Relaxed surfaces of NiMgW4N8 (P2/m)

Miller indices refer to the conventional cell with roughly a = 5.0 Å, b = 2.9 Å, c = 10.3 Å, beta = 99.2°. A slab's termination, or an adsorbate's site, needn't be the most stable one. Unless it was free, the lattice is the bulk crystal's, which may come from another functional.

A (001) slab (8 Mg, 64 N, 8 Ni and 32 W atoms), relaxed in r2SCAN:
112
Lattice="7.6525 0 0 1.1189 7.5703 0 0 0 35.3695" pbc="T T F"
Mg 3.361 0.556 7.693
Mg 7.747 4.341 7.693
N 1.713 0.293 8.784
N 3.862 2.145 8.787
N 6.099 4.078 8.784
N 8.247 5.931 8.787
N 6.565 1.275 8.901
N 1.128 3.144 8.859
N 3.298 5.06 8.901
N 5.513 6.929 8.859
W 4.415 3.772 9.858
W 1.148 7.557 9.858
W 2.21 1.889 9.985
W 6.596 5.674 9.985
W 4.979 0.92 10.183
W 7.153 2.789 10.181
W 1.712 4.705 10.183
W 3.886 6.574 10.181
N 1.621 0.325 11.261
N 6.692 1.129 11.299
N 3.848 2.251 11.262
N 1.206 3.059 11.308
N 6.007 4.11 11.261
N 3.425 4.914 11.299
N 8.234 6.036 11.262
N 5.592 6.844 11.308
Ni 2.19 1.908 12.54
Ni 4.393 3.782 12.521
Ni 6.576 5.693 12.54
Ni 1.126 7.567 12.521
N 5.357 2.658 13.75
N 2.09 6.444 13.75
N 3.165 0.77 13.752
N 0.557 1.559 13.799
N 2.761 3.46 13.796
N 7.551 4.555 13.752
N 4.942 5.344 13.799
N 7.147 7.245 13.796
W 4.885 0.992 14.86
W 7.074 2.887 14.862
W 1.618 4.777 14.86
W 3.807 6.672 14.862
W 7.639 0.017 15.147
W 2.177 1.91 15.146
W 4.372 3.803 15.147
W 6.562 5.695 15.146
N 3.296 0.614 16.164
N 5.489 2.506 16.165
N 7.682 4.4 16.164
N 2.223 6.291 16.165
N 0.487 1.652 16.287
N 2.679 3.546 16.285
N 4.873 5.438 16.287
N 7.064 7.332 16.285
Mg 6.48 1.358 17.685
Mg 1.019 3.253 17.685
Mg 3.213 5.143 17.685
Mg 5.405 7.038 17.685
N 4.821 1.064 19.085
N 7.012 2.958 19.083
N 1.554 4.849 19.085
N 3.745 6.743 19.083
N 7.47 0.211 19.206
N 2.01 2.104 19.205
N 4.204 3.996 19.206
N 6.396 5.89 19.205
W 3.128 0.808 20.223
W 5.323 2.701 20.224
W 7.513 4.593 20.223
W 2.056 6.486 20.224
W 0.426 1.724 20.507
W 2.615 3.619 20.51
W 4.812 5.509 20.507
W 7.001 7.404 20.51
N 7.601 0.056 21.617
N 4.738 1.15 21.573
N 2.143 1.952 21.62
N 6.943 3.052 21.57
N 4.334 3.841 21.617
N 1.472 4.936 21.573
N 6.528 5.737 21.62
N 3.676 6.837 21.57
Ni 3.107 0.829 22.849
Ni 5.31 2.703 22.83
Ni 7.492 4.614 22.849
Ni 2.043 6.488 22.83
N 1.493 0.501 24.109
N 6.294 1.552 24.061
N 3.651 2.36 24.107
N 0.808 3.481 24.071
N 5.879 4.286 24.109
N 3.027 5.337 24.061
N 8.037 6.145 24.107
N 5.194 7.266 24.071
W 0.347 1.821 25.188
W 2.52 3.691 25.186
W 4.732 5.607 25.188
W 6.906 7.476 25.186
W 5.289 2.722 25.385
W 2.022 6.507 25.385
W 3.085 0.839 25.512
W 7.47 4.624 25.512
N 6.372 1.466 26.51
N 0.934 3.335 26.469
N 3.105 5.252 26.51
N 5.32 7.121 26.469
N 1.401 0.533 26.586
N 3.638 2.465 26.583
N 5.787 4.318 26.586
N 8.024 6.25 26.583
Mg 7.405 0.27 27.676
Mg 4.139 4.055 27.676

A (001) slab (8 Mg, 64 N, 8 Ni and 32 W atoms), relaxed in r2SCAN with the first 56 atoms held:
112
Lattice="7.6525 0 0 1.1189 7.5703 0 0 0 33.9728" pbc="T T F"
Ni 2.195 1.895 12.527
Ni 4.383 3.783 12.527
Ni 6.581 5.68 12.527
Ni 8.769 7.568 12.527
N 3.164 0.77 13.754
N 0.564 1.563 13.797
N 5.355 2.66 13.754
N 2.757 3.455 13.793
N 7.55 4.555 13.754
N 4.95 5.348 13.797
N 2.088 6.445 13.754
N 7.143 7.24 13.793
W 4.887 0.987 14.86
W 7.077 2.883 14.862
W 1.621 4.772 14.86
W 3.811 6.668 14.862
W 7.637 0.019 15.144
W 2.176 1.911 15.144
W 4.37 3.805 15.144
W 6.562 5.696 15.144
N 3.296 0.613 16.162
N 5.49 2.507 16.162
N 7.682 4.398 16.162
N 2.223 6.292 16.162
N 0.489 1.65 16.288
N 2.68 3.544 16.286
N 4.875 5.435 16.288
N 7.066 7.33 16.286
Mg 6.48 1.359 17.685
Mg 1.02 3.252 17.685
Mg 3.213 5.144 17.685
Mg 5.406 7.037 17.685
N 4.819 1.066 19.084
N 7.01 2.961 19.081
N 1.552 4.851 19.084
N 3.743 6.746 19.081
N 7.47 0.212 19.207
N 2.01 2.104 19.207
N 4.203 3.997 19.207
N 6.395 5.889 19.207
W 3.13 0.806 20.226
W 5.323 2.7 20.226
W 7.515 4.591 20.226
W 2.057 6.485 20.226
W 0.422 1.728 20.508
W 2.612 3.624 20.51
W 4.808 5.513 20.508
W 6.998 7.409 20.51
N 7.602 0.056 21.616
N 4.742 1.155 21.576
N 2.145 1.951 21.616
N 6.936 3.047 21.572
N 4.335 3.841 21.616
N 1.475 4.941 21.576
N 6.531 5.736 21.616
N 3.669 6.833 21.572
Mg 3.346 0.54 7.611
Mg 5.555 2.447 7.611
Mg 7.731 4.325 7.611
Mg 2.288 6.232 7.611
N 1.697 0.25 8.744
N 3.894 2.138 8.731
N 6.083 4.036 8.744
N 8.28 5.923 8.731
N 6.568 1.255 8.839
N 1.109 3.149 8.839
N 3.301 5.041 8.839
N 5.495 6.934 8.839
W 2.206 1.877 9.946
W 4.399 3.77 9.946
W 6.591 5.663 9.946
W 1.132 7.555 9.946
W 4.975 0.886 10.159
W 7.168 2.778 10.164
W 1.708 4.671 10.159
W 3.901 6.563 10.164
N 3.829 2.214 11.246
N 8.214 5.999 11.246
N 1.636 0.322 11.25
N 6.664 1.143 11.294
N 1.207 3.037 11.294
N 6.021 4.107 11.25
N 3.397 4.928 11.294
N 5.593 6.823 11.294
Ni 3.115 0.827 22.831
Ni 5.305 2.717 22.831
Ni 7.501 4.612 22.831
Ni 2.038 6.502 22.831
N 1.501 0.478 24.088
N 6.292 1.577 24.058
N 3.693 2.371 24.082
N 0.832 3.47 24.058
N 5.886 4.263 24.088
N 3.025 5.362 24.058
N 8.079 6.156 24.082
N 5.218 7.255 24.058
W 0.343 1.819 25.203
W 2.535 3.712 25.204
W 4.729 5.604 25.203
W 6.921 7.498 25.204
W 3.117 0.825 25.531
W 5.307 2.714 25.531
W 7.503 4.61 25.531
W 2.04 6.5 25.531
N 1.392 0.604 26.454
N 6.409 1.444 26.452
N 3.58 2.502 26.455
N 0.946 3.334 26.452
N 5.778 4.389 26.454
N 3.142 5.229 26.452
N 7.966 6.287 26.455
N 5.332 7.119 26.452
